Relaxed structures from a DFT study of N on C's site next to O on C's site in SiC (P63mc)

They can include metastable forms and reference structures, such as a clean host or a free molecule. Learned potentials proposed many of the starting structures, and made any amorphous part.

A periodic cell (C198NOSi200, charge -1), relaxed in r2SCAN:
400
Lattice="15.3894 0 0 -7.6947 13.3276 0 0 0 20.1543" pbc="T T T"
Si 0 0.001 -0.001
Si 3.078 0.001 0
Si 1.537 2.666 0.001
Si 4.618 2.666 -0.001
Si -0.002 5.331 -0.001
Si 3.078 5.331 0.001
Si 6.157 5.329 -0.002
Si -1.54 7.996 -0.002
Si 1.538 7.996 0
Si 4.617 7.994 0
Si 7.694 7.995 -0.001
Si -6.156 10.663 0
Si -3.078 10.662 0
Si 0 10.662 -0.002
Si 6.155 10.662 0
C 0 0 1.889
C 3.078 0.001 1.89
C 6.157 0 1.889
C 9.234 -0.001 1.887
C 12.311 0 1.887
C -1.54 2.665 1.887
C 1.539 2.665 1.891
C 4.619 2.665 1.891
C 7.696 2.664 1.889
C 10.771 2.664 1.887
C 0 5.33 1.889
C 3.079 5.33 1.891
C 6.158 5.328 1.891
C 9.232 5.329 1.889
C 12.31 5.33 1.886
C -4.617 7.996 1.887
C -1.539 7.996 1.888
C 1.539 7.995 1.89
C 4.618 7.994 1.89
C 7.694 7.995 1.889
C -6.156 10.662 1.889
C -3.078 10.661 1.888
C 0.001 10.661 1.888
C 3.078 10.661 1.887
C 6.156 10.662 1.889
Si 0 1.777 2.52
Si 3.08 1.778 2.522
Si 6.158 1.777 2.524
Si 9.233 1.776 2.522
Si 12.31 1.777 2.519
Si -1.54 4.442 2.519
Si 1.539 4.442 2.521
Si 4.619 4.441 2.524
Si 7.695 4.437 2.527
Si 10.772 4.441 2.52
Si -3.079 7.107 2.518
Si 0 7.107 2.52
Si 3.079 7.107 2.521
Si 6.157 7.104 2.523
Si 9.233 7.106 2.519
Si -4.617 9.773 2.519
Si -1.539 9.773 2.519
Si 1.539 9.772 2.52
Si 4.618 9.772 2.519
Si 7.695 9.772 2.52
Si -6.156 12.44 2.521
Si -3.078 12.439 2.518
Si 0.001 12.438 2.519
Si 3.079 12.438 2.517
Si 6.156 12.439 2.52
C 0.002 1.777 4.415
C 3.082 1.778 4.419
C 6.16 1.775 4.421
C 9.235 1.773 4.419
C 12.312 1.776 4.414
C -1.539 4.442 4.414
C 1.54 4.442 4.415
C 4.62 4.441 4.42
C 7.697 4.432 4.429
C 10.773 4.442 4.415
C -3.078 7.108 4.413
C 0 7.107 4.414
C 3.08 7.106 4.416
C 6.159 7.101 4.421
C 9.234 7.107 4.413
C -4.617 9.773 4.413
C -1.539 9.772 4.414
C 1.54 9.772 4.414
C 4.62 9.77 4.413
C 7.696 9.773 4.415
C -6.155 12.44 4.416
C -3.079 12.437 4.412
C 0.001 12.436 4.413
C 3.081 12.435 4.411
C 6.157 12.439 4.416
Si 0.001 0.001 5.041
Si 3.08 0 5.041
Si 12.312 -0.001 5.04
Si -1.538 2.665 5.039
Si 1.542 2.666 5.041
Si 4.623 2.666 5.049
Si 10.773 2.665 5.042
Si -3.078 5.331 5.039
Si 0.001 5.33 5.039
Si 3.08 5.329 5.042
Si 9.235 5.331 5.044
Si -4.617 7.997 5.038
Si -1.539 7.996 5.039
Si 1.54 7.995 5.039
Si 4.62 7.993 5.04
Si 7.696 7.995 5.042
Si -6.155 10.662 5.04
Si -3.078 10.661 5.038
Si 0.001 10.66 5.039
Si 3.081 10.658 5.038
Si 6.157 10.661 5.04
Si -1.54 13.323 5.036
Si 1.543 13.322 5.037
Si 7.699 2.653 5.066
Si 6.16 5.323 5.055
C 0.001 0.002 6.929
C 3.081 0.001 6.929
C 12.311 0 6.929
C -1.536 2.666 6.926
C 1.544 2.666 6.928
C 4.628 2.666 6.939
C 10.774 2.667 6.928
C -3.077 5.332 6.926
C 0.001 5.33 6.926
C 3.08 5.329 6.928
C 6.163 5.317 6.948
C 9.234 5.335 6.926
C -4.617 8 6.925
C -1.539 7.996 6.926
C 1.541 7.993 6.926
C 4.622 7.992 6.926
C 7.697 7.998 6.929
C -6.155 10.664 6.928
C -3.078 10.66 6.925
C 0.001 10.658 6.927
C 3.084 10.654 6.924
C 6.157 10.663 6.928
C -1.544 13.318 6.918
C 1.548 13.314 6.92
C 7.706 2.633 6.973
Si 7.698 0.83 7.569
Si 1.543 0.89 7.56
Si 4.624 0.889 7.559
Si 10.767 0.89 7.557
Si 13.849 0.89 7.56
Si 6.177 3.533 7.603
Si 0.003 3.554 7.559
Si 3.085 3.553 7.565
Si 9.239 3.562 7.577
Si 12.314 3.555 7.56
Si -1.538 6.219 7.559
Si 1.541 6.217 7.559
Si 4.62 6.215 7.564
Si 7.698 6.221 7.571
Si 10.774 6.226 7.562
Si -3.078 8.886 7.56
Si 0.001 8.882 7.558
Si 3.082 8.878 7.558
Si 6.158 8.885 7.561
Si 9.235 8.887 7.562
Si -1.54 11.544 7.563
Si 1.545 11.538 7.562
Si 4.617 11.549 7.559
Si -4.614 11.552 7.561
Si 7.696 11.552 7.56
N 7.688 0.557 9.293
C 9.297 3.641 9.436
C 4.608 6.228 9.45
C 3.081 8.876 9.45
C 1.549 0.891 9.455
C 4.653 0.891 9.452
C 10.735 0.895 9.452
C 13.843 0.89 9.454
C 0.004 3.554 9.452
C 3.085 3.553 9.457
C 6.161 3.554 9.502
C 12.321 3.558 9.451
C -1.535 6.221 9.452
C 1.537 6.217 9.452
C 7.697 6.239 9.465
C 10.796 6.258 9.452
C -3.073 8.892 9.453
C 0.002 8.877 9.452
C 6.155 8.892 9.456
C 9.237 8.896 9.456
C -1.549 11.53 9.46
C 1.556 11.522 9.451
C -4.612 11.556 9.455
C 4.616 11.551 9.454
C 7.696 11.556 9.455
Si 0.002 0.005 10.078
Si 3.098 0.006 10.078
Si 12.294 0.002 10.078
Si -1.537 2.67 10.076
Si 1.543 2.669 10.081
Si 4.626 2.666 10.102
Si 10.769 2.682 10.071
Si -3.075 5.338 10.077
Si 0 5.331 10.077
Si 3.077 5.332 10.08
Si 6.146 5.357 10.106
Si 9.264 5.388 10.1
Si -4.607 8.017 10.082
Si -1.539 7.997 10.076
Si 1.54 7.992 10.075
Si 4.616 7.997 10.08
Si 7.696 8.009 10.086
Si 3.084 10.646 10.077
Si -6.152 10.671 10.079
Si -3.076 10.661 10.081
Si 0.004 10.653 10.075
Si 6.156 10.667 10.08
Si -1.498 13.314 10.052
Si 1.503 13.308 10.065
Si 7.771 3.248 10.435
O 8.304 1.928 11.259
C 6.206 0.062 11.949
C 0.009 0.003 11.967
C 3.089 0.011 11.965
C -1.531 2.666 11.965
C 1.52 2.669 11.968
C 4.556 2.689 11.973
C 10.816 2.669 11.962
C -3.075 5.334 11.965
C -0.008 5.333 11.965
C 3.052 5.342 11.967
C 6.072 5.411 11.976
C 9.273 5.382 11.992
C -4.608 8.027 11.97
C -1.541 7.999 11.966
C 1.533 7.997 11.965
C 4.611 8.009 11.968
C 7.697 8.009 11.974
C 3.1 10.622 11.966
C -6.15 10.673 11.968
C -3.066 10.685 11.968
C -0.001 10.657 11.965
C 6.163 10.664 11.969
C 1.607 13.19 11.966
C 4.629 13.319 11.967
Si 7.609 4.452 12.442
Si 9.361 1.639 12.503
Si -0.002 1.781 12.596
Si 3.059 1.787 12.599
Si 12.334 1.775 12.595
Si -1.543 4.445 12.593
Si 1.526 4.446 12.595
Si 4.59 4.464 12.598
Si 10.768 4.455 12.598
Si -3.082 7.113 12.593
Si -0.004 7.109 12.594
Si 3.074 7.114 12.596
Si 6.141 7.137 12.608
Si 9.246 7.127 12.61
Si -4.606 9.795 12.599
Si -1.538 9.777 12.593
Si 1.541 9.77 12.595
Si 4.627 9.764 12.598
Si 7.703 9.78 12.599
Si -6.143 12.447 12.595
Si 0.013 12.437 12.597
Si 3.12 12.373 12.599
Si 6.168 12.439 12.594
Si -3.043 12.478 12.584
Si 6.135 1.897 12.652
C 9.21 1.771 14.408
C 7.686 4.444 14.435
C -0.007 1.779 14.494
C 3.063 1.782 14.496
C 6.116 1.767 14.541
C 12.308 1.774 14.49
C -1.544 4.444 14.492
C 1.532 4.446 14.494
C 4.607 4.445 14.494
C 10.769 4.444 14.489
C -3.082 7.11 14.492
C -0.003 7.11 14.492
C 3.076 7.111 14.494
C 6.155 7.121 14.5
C 9.231 7.121 14.502
C -4.615 9.781 14.495
C -1.54 9.774 14.491
C 1.539 9.775 14.493
C 4.62 9.774 14.496
C 7.697 9.781 14.496
C -6.153 12.444 14.493
C -3.075 12.444 14.485
C -0.009 12.438 14.493
C 3.085 12.431 14.495
C 6.159 12.441 14.492
Si 0.001 0.003 15.114
Si 3.081 0.007 15.111
Si 6.145 0.002 15.125
Si 1.531 2.669 15.117
Si 4.599 2.667 15.127
Si 7.675 2.676 15.061
Si 10.756 2.665 15.083
Si 13.844 2.667 15.114
Si -0.005 5.332 15.114
Si 3.075 5.333 15.115
Si 6.162 5.328 15.089
Si 9.214 5.328 15.086
Si 12.304 5.331 15.111
Si -4.62 8.001 15.116
Si -1.543 7.998 15.113
Si 1.537 7.997 15.114
Si 4.617 7.998 15.119
Si 7.694 8.003 15.119
Si -6.154 10.668 15.115
Si -3.077 10.669 15.11
Si -0.003 10.663 15.113
Si 3.08 10.658 15.118
Si 6.158 10.664 15.116
Si 1.532 13.326 15.09
Si 4.618 13.326 15.114
C 0 0.001 17.005
C 3.078 0.002 17.005
C 9.232 0.004 16.988
C 12.311 0 17.004
C 1.534 2.668 17.008
C 4.607 2.671 17.016
C 7.697 2.666 16.978
C 10.762 2.661 16.984
C 13.846 2.666 17.004
C -0.004 5.332 17.006
C 3.073 5.333 17.007
C 6.155 5.331 16.993
C 9.228 5.331 16.991
C 12.307 5.332 17.002
C -4.618 7.999 17.007
C -1.541 7.997 17.004
C 1.537 7.997 17.006
C 4.615 7.997 17.009
C 7.693 8 17.009
C -6.156 10.665 17.007
C -3.078 10.665 17.004
C -0.001 10.662 17.005
C 3.077 10.661 17.008
C 6.156 10.663 17.007
C -1.539 13.324 17.014
Si 1.539 0.89 17.634
Si 4.617 0.891 17.636
Si 7.694 0.895 17.622
Si 10.769 0.89 17.624
Si 13.849 0.889 17.633
Si -0.005 3.555 17.635
Si 3.074 3.558 17.64
Si 6.158 3.554 17.622
Si 9.226 3.555 17.619
Si 12.302 3.552 17.624
Si -1.544 6.22 17.633
Si 1.536 6.22 17.635
Si 4.618 6.216 17.631
Si 7.692 6.217 17.627
Si 10.765 6.218 17.627
Si -3.08 8.887 17.633
Si -0.002 8.885 17.634
Si 3.076 8.884 17.637
Si 6.155 8.885 17.636
Si 9.232 8.887 17.635
Si -4.616 11.553 17.634
Si -1.539 11.551 17.638
Si 1.537 11.554 17.628
Si 4.616 11.551 17.635
Si 7.695 11.552 17.635
C 1.538 0.889 19.532
C 4.616 0.889 19.533
C 7.695 0.89 19.525
C 10.771 0.889 19.524
C 13.85 0.889 19.53
C -0.003 3.554 19.532
C 3.075 3.555 19.536
C 6.157 3.553 19.526
C 9.232 3.554 19.523
C 12.307 3.552 19.524
C -1.541 6.219 19.53
C 1.537 6.219 19.532
C 4.617 6.218 19.531
C 7.693 6.219 19.528
C 10.769 6.219 19.527
C -3.079 8.885 19.531
C -0.001 8.885 19.531
C 3.077 8.884 19.533
C 6.155 8.886 19.533
C 9.233 8.886 19.532
C -1.539 11.549 19.534
C -4.617 11.551 19.532
C 1.538 11.552 19.527
C 4.616 11.551 19.531
C 7.694 11.551 19.532
Si 9.233 0.002 20.15
Si 7.695 2.666 20.15
Si 10.769 2.665 20.149
Si 12.308 5.33 20.149
Si 6.157 0.001 20.152
Si 12.31 0.001 20.151
Si 13.847 2.666 20.151
Si 9.231 5.329 20.151
Si 10.771 7.996 20.152
Si 3.077 10.662 20.152
